Relaxed structures from a DFT study of CO2 adsorbed on Ir(111) precovered with 13.6 F per nm²

They can include metastable forms and reference structures, such as a clean host or a free molecule. Learned potentials proposed many of the starting structures, and made any amorphous part.

A slab (CF14Ir96O2), relaxed in rev-vdW-DF2 with the first 64 atoms held:
113
Lattice="10.9144 0 0 -5.4572 9.4522 0 0 0 27.5" pbc="T T F"
Ir 1.364 0.788 6
Ir 4.093 0.788 6
Ir 6.822 0.788 6
Ir 9.55 0.788 6
Ir 0 3.151 6
Ir 2.729 3.151 6
Ir 5.457 3.151 6
Ir 8.186 3.151 6
Ir -1.364 5.514 6
Ir 1.364 5.514 6
Ir 4.093 5.514 6
Ir 6.822 5.514 6
Ir -2.729 7.877 6
Ir 0 7.877 6
Ir 2.729 7.877 6
Ir 5.457 7.877 6
Ir 0 0 8.228
Ir 2.729 0 8.228
Ir 5.457 0 8.228
Ir 8.186 0 8.228
Ir -1.364 2.363 8.228
Ir 1.364 2.363 8.228
Ir 4.093 2.363 8.228
Ir 6.822 2.363 8.228
Ir -2.729 4.726 8.228
Ir 0 4.726 8.228
Ir 2.729 4.726 8.228
Ir 5.457 4.726 8.228
Ir -4.093 7.089 8.228
Ir -1.364 7.089 8.228
Ir 1.364 7.089 8.228
Ir 4.093 7.089 8.228
Ir 0 1.575 10.456
Ir 2.729 1.575 10.456
Ir 5.457 1.575 10.456
Ir 8.186 1.575 10.456
Ir -1.364 3.938 10.456
Ir 1.364 3.938 10.456
Ir 4.093 3.938 10.456
Ir 6.822 3.938 10.456
Ir -2.729 6.301 10.456
Ir 0 6.301 10.456
Ir 2.729 6.301 10.456
Ir 5.457 6.301 10.456
Ir -4.093 8.665 10.456
Ir -1.364 8.665 10.456
Ir 1.364 8.665 10.456
Ir 4.093 8.665 10.456
Ir 1.364 0.788 12.684
Ir 4.093 0.788 12.684
Ir 6.822 0.788 12.684
Ir 9.55 0.788 12.684
Ir 0 3.151 12.684
Ir 2.729 3.151 12.684
Ir 5.457 3.151 12.684
Ir 8.186 3.151 12.684
Ir -1.364 5.514 12.684
Ir 1.364 5.514 12.684
Ir 4.093 5.514 12.684
Ir 6.822 5.514 12.684
Ir -2.729 7.877 12.684
Ir 0 7.877 12.684
Ir 2.729 7.877 12.684
Ir 5.457 7.877 12.684
Ir 2.733 0 14.945
Ir 6.826 2.342 14.912
Ir -1.359 2.356 14.937
Ir 1.372 2.357 14.943
Ir 4.098 2.359 14.94
Ir -2.707 4.733 14.908
Ir 0.011 4.715 14.932
Ir 2.728 4.724 14.94
Ir 5.448 4.731 14.91
Ir -4.09 7.087 14.939
Ir -1.362 7.094 14.935
Ir 1.378 7.09 14.94
Ir 4.1 7.091 14.944
Ir -5.452 9.448 14.948
Ir 0.004 9.442 14.942
Ir 2.739 9.447 14.944
Ir 6.83 3.936 17.03
Ir 0.003 1.575 17.092
Ir 2.739 1.575 17.092
Ir 5.475 1.586 17.092
Ir 8.182 1.591 17.089
Ir -1.378 3.939 17.083
Ir 1.369 3.938 17.085
Ir 4.122 3.935 17.088
Ir -2.724 6.279 17.09
Ir 0.005 6.29 17.1
Ir 2.736 6.294 17.092
Ir 5.477 6.277 17.09
Ir -4.085 8.655 17.094
Ir -1.355 8.656 17.089
Ir 1.372 8.66 17.094
Ir 4.101 8.659 17.096
F 0.005 1.577 18.984
F 2.743 1.575 18.983
F 5.495 1.613 18.99
F 8.171 1.616 18.988
F -1.394 3.94 19.003
F 1.371 3.935 18.997
F 4.149 3.934 18.988
F -2.738 6.248 19.001
F 2.744 6.29 18.995
F 5.492 6.25 18.989
F -4.081 8.651 18.985
F -1.359 8.665 18.987
F 1.382 8.669 18.991
F 4.105 8.658 18.987
O 0.006 6.366 19.242
C 0.023 5.708 20.231
O 0.035 5.185 21.257

A slab (CF14Ir96O2), relaxed in rev-vdW-DF2 with the first 64 atoms held:
113
Lattice="10.9144 0 0 -5.4572 9.4522 0 0 0 27.5" pbc="T T F"
Ir 1.364 0.788 6
Ir 4.093 0.788 6
Ir 6.822 0.788 6
Ir 9.55 0.788 6
Ir 0 3.151 6
Ir 2.729 3.151 6
Ir 5.457 3.151 6
Ir 8.186 3.151 6
Ir -1.364 5.514 6
Ir 1.364 5.514 6
Ir 4.093 5.514 6
Ir 6.822 5.514 6
Ir -2.729 7.877 6
Ir 0 7.877 6
Ir 2.729 7.877 6
Ir 5.457 7.877 6
Ir 0 0 8.228
Ir 2.729 0 8.228
Ir 5.457 0 8.228
Ir 8.186 0 8.228
Ir -1.364 2.363 8.228
Ir 1.364 2.363 8.228
Ir 4.093 2.363 8.228
Ir 6.822 2.363 8.228
Ir -2.729 4.726 8.228
Ir 0 4.726 8.228
Ir 2.729 4.726 8.228
Ir 5.457 4.726 8.228
Ir -4.093 7.089 8.228
Ir -1.364 7.089 8.228
Ir 1.364 7.089 8.228
Ir 4.093 7.089 8.228
Ir 0 1.575 10.456
Ir 2.729 1.575 10.456
Ir 5.457 1.575 10.456
Ir 8.186 1.575 10.456
Ir -1.364 3.938 10.456
Ir 1.364 3.938 10.456
Ir 4.093 3.938 10.456
Ir 6.822 3.938 10.456
Ir -2.729 6.301 10.456
Ir 0 6.301 10.456
Ir 2.729 6.301 10.456
Ir 5.457 6.301 10.456
Ir -4.093 8.665 10.456
Ir -1.364 8.665 10.456
Ir 1.364 8.665 10.456
Ir 4.093 8.665 10.456
Ir 1.364 0.788 12.684
Ir 4.093 0.788 12.684
Ir 6.822 0.788 12.684
Ir 9.55 0.788 12.684
Ir 0 3.151 12.684
Ir 2.729 3.151 12.684
Ir 5.457 3.151 12.684
Ir 8.186 3.151 12.684
Ir -1.364 5.514 12.684
Ir 1.364 5.514 12.684
Ir 4.093 5.514 12.684
Ir 6.822 5.514 12.684
Ir -2.729 7.877 12.684
Ir 0 7.877 12.684
Ir 2.729 7.877 12.684
Ir 5.457 7.877 12.684
Ir 2.718 0.008 14.909
Ir 5.479 0.005 14.909
Ir -1.359 2.356 14.946
Ir 1.37 2.361 14.942
Ir 4.1 2.362 14.94
Ir 6.83 2.364 14.944
Ir -2.725 4.719 14.94
Ir 0.007 4.711 14.931
Ir 2.733 4.724 14.942
Ir 5.462 4.723 14.945
Ir -1.366 7.072 14.899
Ir 1.377 7.089 14.932
Ir 4.102 7.087 14.945
Ir 6.822 7.085 14.939
Ir 5.458 9.449 14.946
Ir 2.741 9.451 14.944
Ir -1.351 8.651 17.025
Ir 0.014 1.57 17.095
Ir 2.748 1.551 17.088
Ir 5.456 1.553 17.092
Ir 8.193 1.57 17.096
Ir -1.354 3.942 17.09
Ir 1.369 3.94 17.084
Ir 4.097 3.931 17.091
Ir 6.831 3.936 17.092
Ir -2.705 6.313 17.09
Ir -0.005 6.315 17.096
Ir 2.726 6.301 17.088
Ir 5.468 6.3 17.093
Ir -4.059 8.659 17.09
Ir 1.349 8.659 17.089
Ir 4.101 8.66 17.096
F 2.764 1.527 18.987
F 5.444 1.524 18.991
F 0.021 1.571 18.987
F 8.196 1.571 18.986
F -1.346 3.946 19.001
F 1.372 3.942 18.995
F 4.1 3.927 18.983
F 6.833 3.934 18.983
F -2.693 6.338 19.001
F 2.726 6.299 18.993
F 5.472 6.298 18.984
F -4.029 8.659 18.99
F 1.337 8.669 18.996
F 4.106 8.658 18.987
O -0.025 6.412 19.268
C 0.066 5.741 20.244
O 0.14 5.201 21.258

A slab (CF14Ir96O2), relaxed in rev-vdW-DF2 with the first 64 atoms held:
113
Lattice="10.9144 0 0 -5.4572 9.4522 0 0 0 27.5" pbc="T T F"
Ir 1.364 0.788 6
Ir 4.093 0.788 6
Ir 6.822 0.788 6
Ir 9.55 0.788 6
Ir 0 3.151 6
Ir 2.729 3.151 6
Ir 5.457 3.151 6
Ir 8.186 3.151 6
Ir -1.364 5.514 6
Ir 1.364 5.514 6
Ir 4.093 5.514 6
Ir 6.822 5.514 6
Ir -2.729 7.877 6
Ir 0 7.877 6
Ir 2.729 7.877 6
Ir 5.457 7.877 6
Ir 0 0 8.228
Ir 2.729 0 8.228
Ir 5.457 0 8.228
Ir 8.186 0 8.228
Ir -1.364 2.363 8.228
Ir 1.364 2.363 8.228
Ir 4.093 2.363 8.228
Ir 6.822 2.363 8.228
Ir -2.729 4.726 8.228
Ir 0 4.726 8.228
Ir 2.729 4.726 8.228
Ir 5.457 4.726 8.228
Ir -4.093 7.089 8.228
Ir -1.364 7.089 8.228
Ir 1.364 7.089 8.228
Ir 4.093 7.089 8.228
Ir 0 1.575 10.456
Ir 2.729 1.575 10.456
Ir 5.457 1.575 10.456
Ir 8.186 1.575 10.456
Ir -1.364 3.938 10.456
Ir 1.364 3.938 10.456
Ir 4.093 3.938 10.456
Ir 6.822 3.938 10.456
Ir -2.729 6.301 10.456
Ir 0 6.301 10.456
Ir 2.729 6.301 10.456
Ir 5.457 6.301 10.456
Ir -4.093 8.665 10.456
Ir -1.364 8.665 10.456
Ir 1.364 8.665 10.456
Ir 4.093 8.665 10.456
Ir 1.364 0.788 12.684
Ir 4.093 0.788 12.684
Ir 6.822 0.788 12.684
Ir 9.55 0.788 12.684
Ir 0 3.151 12.684
Ir 2.729 3.151 12.684
Ir 5.457 3.151 12.684
Ir 8.186 3.151 12.684
Ir -1.364 5.514 12.684
Ir 1.364 5.514 12.684
Ir 4.093 5.514 12.684
Ir 6.822 5.514 12.684
Ir -2.729 7.877 12.684
Ir 0 7.877 12.684
Ir 2.729 7.877 12.684
Ir 5.457 7.877 12.684
Ir 1.354 2.369 14.905
Ir 4.112 2.363 14.899
Ir 6.83 2.362 14.942
Ir 9.549 2.36 14.945
Ir -2.719 4.722 14.949
Ir -0.001 4.728 14.944
Ir 2.729 4.73 14.931
Ir 5.475 4.732 14.934
Ir -4.088 7.085 14.944
Ir -1.356 7.082 14.947
Ir 1.367 7.089 14.945
Ir 4.099 7.085 14.944
Ir -5.454 9.448 14.94
Ir -2.724 9.426 14.908
Ir 0.008 9.446 14.938
Ir 2.734 9.451 14.946
Ir 2.738 1.578 17.02
Ir 0.032 1.573 17.089
Ir 5.435 1.578 17.086
Ir 8.189 1.573 17.094
Ir -1.351 3.932 17.095
Ir 1.391 3.912 17.087
Ir 4.086 3.914 17.099
Ir 6.821 3.932 17.093
Ir -2.72 6.3 17.098
Ir 0.009 6.296 17.096
Ir 2.737 6.288 17.09
Ir 5.464 6.295 17.089
Ir -4.074 8.679 17.092
Ir -1.369 8.681 17.09
Ir 1.364 8.665 17.091
Ir 4.103 8.662 17.092
F 0.061 1.57 18.989
F 5.385 1.578 19.007
F 8.19 1.571 18.985
F -1.344 3.927 18.986
F 1.417 3.874 19.009
F 6.832 3.929 18.992
F -2.717 6.3 18.988
F 0.014 6.293 18.987
F 2.734 6.293 18.989
F 5.474 6.305 18.986
F -4.053 8.707 18.99
F -1.381 8.704 18.991
F 1.365 8.666 18.982
F 4.107 8.663 18.983
O 4.134 3.989 19.284
C 3.747 3.305 20.174
O 3.395 2.685 21.08
